Relaxed crystal structures

PbThO3 (P21/m), relaxed in r2SCAN:
{"group": "P2_1/m", "cell": {"a": 10.124, "b": 3.909, "c": 9.679, "beta": 112.25}, "sites": [["Pb", "2e", 0.9566, 0.25, 0.3292], ["Pb", "2e", 0.1889, 0.25, 0.0741], ["Th", "2e", 0.4674, 0.25, 0.8181], ["Th", "2e", 0.6874, 0.25, 0.556], ["O", "2e", 0.345, 0.75, 0.7057], ["O", "2e", 0.4464, 0.25, 0.5662], ["O", "2e", 0.0706, 0.75, 0.4459], ["O", "2e", 0.1942, 0.25, 0.3148], ["O", "2e", 0.3025, 0.75, 0.181], ["O", "2e", 0.4063, 0.25, 0.0305]]}

Pb2ThO4 (I4/mmm), relaxed in r2SCAN:
{"group": "I4/mmm", "cell": {"a": 4.002, "c": 16.086}, "sites": [["Th", "2a", 0, 0, 0], ["Pb", "4e", 0, 0, 0.3406], ["O", "8g", 0, 0.5, 0.086]]}

PbTh2O4F2 (P-3m1), relaxed in r2SCAN:
{"group": "P-3m1", "cell": {"a": 3.975, "c": 10.118}, "sites": [["Pb", "1a", 0, 0, 0], ["Th", "2d", "1/3", "2/3", 0.3423], ["F", "2d", "1/3", "2/3", 0.0937], ["O", "2c", 0, 0, 0.2645], ["O", "2d", "1/3", "2/3", 0.5767]]}

PbTh2O4F2 (P-3m1), relaxed in r2SCAN:
{"group": "P-3m1", "cell": {"a": 3.991, "c": 20.119}, "sites": [["Pb", "2d", "1/3", "2/3", 0.0914], ["Th", "2c", 0, 0, 0.2612], ["Th", "2d", "1/3", "2/3", 0.5799], ["F", "2d", "1/3", "2/3", 0.9549], ["F", "2c", 0, 0, 0.1386], ["O", "2d", "1/3", "2/3", 0.2217], ["O", "2d", "1/3", "2/3", 0.6988], ["O", "2c", 0, 0, 0.38], ["O", "2d", "1/3", "2/3", 0.4597]]}

PbTh2O4F2 (Pmmn), relaxed in r2SCAN:
{"group": "Pmmn", "origin": 2, "cell": {"a": 3.945, "b": 4.04, "c": 17.457}, "sites": [["Pb", "2a", 0.25, 0.25, 0.0895], ["Th", "2a", 0.25, 0.25, 0.7397], ["Th", "2a", 0.25, 0.25, 0.4199], ["F", "2b", 0.25, 0.75, -0.0028], ["F", "2b", 0.25, 0.75, 0.8201], ["O", "2b", 0.25, 0.75, 0.1872], ["O", "2b", 0.25, 0.75, 0.3455], ["O", "2b", 0.25, 0.75, 0.6654], ["O", "2b", 0.25, 0.75, 0.5038]]}

Pb2Th5O11F2 (Imm2), relaxed in r2SCAN:
{"group": "Imm2", "cell": {"a": 3.962, "b": 3.992, "c": 41.09}, "sites": [["Pb", "2a", 0, 0, 0], ["Pb", "2a", 0, 0, 0.4067], ["Th", "2a", 0, 0, 0.5627], ["Th", "2a", 0, 0, 0.1307], ["Th", "2a", 0, 0, 0.6988], ["Th", "2a", 0, 0, 0.2669], ["Th", "2a", 0, 0, 0.835], ["O", "2b", 0, 0.5, 0.0306], ["O", "2b", 0, 0.5, 0.5305], ["O", "2b", 0, 0.5, 0.0984], ["O", "2b", 0, 0.5, 0.5984], ["O", "2b", 0, 0.5, 0.1663], ["O", "2b", 0, 0.5, 0.6667], ["O", "2b", 0, 0.5, 0.2342], ["O", "2b", 0, 0.5, 0.735], ["O", "2b", 0, 0.5, 0.3017], ["O", "2b", 0, 0.5, 0.8036], ["O", "2b", 0, 0.5, 0.3695], ["F", "2b", 0, 0.5, 0.8687], ["F", "2b", 0, 0.5, 0.9398]]}
